Relaxed point defects in AsZn3I3 (Pm)

Each is one defect in a periodic cell, named by the atoms that it adds and removes. Nearby atoms may have rearranged, and its site needn't be the most stable one. Unless it was free, the lattice is the bulk crystal's, which may come from another functional.

One interstitial H atom (As8HI24Zn24, charge +1), loosely relaxed in r2SCAN:
57
Lattice="7.3897 -8.439 7.0091 7.3897 8.439 7.0091 -7.4215 -8.439 6.9913" pbc="T T T"
I 2.5 0.06 3.435
I 2.499 -4.176 3.595
I -1.214 -2.096 3.612
Zn 2.104 -4.226 6.193
Zn -0.943 -6.302 6.391
Zn 6.404 -6.29 6.376
Zn -0.965 -2.109 6.417
Zn 6.57 -2.075 6.381
Zn 6.54 2.118 6.367
Zn 6.4 6.327 6.353
Zn 2.183 -0.034 6.804
As 7.275 -8.424 7.01
I -3.73 -6.312 7.037
I 3.69 2.118 7.008
As -0.046 -8.396 7.103
I 3.671 -6.296 7.082
As -0.073 -4.203 7.109
As 7.335 -4.209 7.091
I 3.724 -2.135 7.066
As 7.382 0.026 7.12
As 7.306 4.246 7.109
H -4.43 -9.476 9.239
Zn 7.333 -8.434 9.367
Zn 0.199 -8.408 9.466
Zn 0.169 -4.219 9.475
Zn 7.545 -4.173 9.453
Zn 0.035 0.027 9.505
Zn 7.573 0.001 9.49
Zn 7.51 4.213 9.48
I 2.519 -12.637 10.585
I -1.196 -10.509 10.605
I 2.549 -8.405 10.599
I -1.201 -6.323 10.599
I 6.202 -6.317 10.604
I 9.912 -4.257 10.58
I 2.528 -4.169 10.61
I -1.266 -2.128 10.574
I 6.186 -2.096 10.637
I 2.449 0.031 10.576
I 9.939 0.016 10.598
I 6.184 2.104 10.613
Zn 2.109 -12.646 13.184
Zn 2.15 -8.432 13.198
Zn 2.068 -4.237 13.187
Zn 9.486 -4.179 13.174
Zn 9.534 0.031 13.196
Zn 2.079 0.061 13.184
Zn 6.427 -6.294 13.395
Zn 6.545 -2.074 13.403
I 3.671 -10.547 14.063
As 7.258 -8.418 14.12
I 3.67 -6.291 14.056
As 7.314 -4.206 14.116
I 3.634 -2.07 14.056
I 11.049 -2.11 14.071
Zn 7.55 -4.215 16.487
I 6.112 -6.275 17.6

One interstitial H atom (As8HI24Zn24, charge -1), loosely relaxed in r2SCAN:
57
Lattice="7.3897 -8.439 7.0091 7.3897 8.439 7.0091 -7.4215 -8.439 6.9913" pbc="T T T"
H 1.426 -2.106 1.863
Zn 0.61 -0.726 2.197
I 2.555 -4.42 3.682
I -1.313 -2.096 3.655
I 2.552 0.232 3.671
Zn 2.063 -4.243 6.24
Zn 2.063 0.049 6.231
Zn -0.985 -6.345 6.296
Zn 6.495 6.339 6.285
Zn -0.955 -2.092 6.389
Zn 6.404 -2.096 6.442
Zn 6.397 -6.293 6.5
Zn 6.397 2.089 6.476
As -0.108 -8.421 7.112
As 7.293 -8.425 7.058
I -3.797 -6.322 7.052
I 3.633 -6.348 7.13
As -0.151 -4.232 7.084
I 3.604 -2.095 7.06
I 3.633 2.155 7.122
As 7.28 4.22 7.057
As 7.293 -4.191 7.158
As 7.293 -0.003 7.158
Zn 7.992 4.944 9.208
Zn 0.084 -4.222 9.445
Zn 0.087 0.046 9.438
Zn 0.087 -8.431 9.481
Zn 7.452 -4.255 9.547
Zn 7.457 0.072 9.546
I 2.454 -4.208 10.531
I -1.28 -2.089 10.533
I 2.464 0.023 10.517
I 2.45 -12.639 10.614
I -1.274 -10.536 10.623
I 2.446 -8.425 10.62
I -1.253 -6.309 10.631
I 6.098 -6.257 10.642
I 9.859 -4.147 10.629
I 6.144 -2.086 10.625
I 9.866 -0.037 10.62
I 6.111 2.085 10.638
Zn 2.045 -4.215 13.124
Zn 2.053 0.026 13.11
Zn 2.058 -12.639 13.224
Zn 2.058 -8.405 13.232
Zn 9.47 -4.174 13.234
Zn 9.48 -0.022 13.224
Zn 6.396 -6.282 13.306
Zn 6.429 -2.095 13.399
I 3.671 -2.098 13.933
I 3.603 -10.528 14.08
As 7.241 -8.392 14.087
I 3.594 -6.299 14.077
As 7.273 -4.209 14.129
I 11.047 -2.098 14.085
Zn 7.476 -4.211 16.496
I 6.146 -6.322 17.658
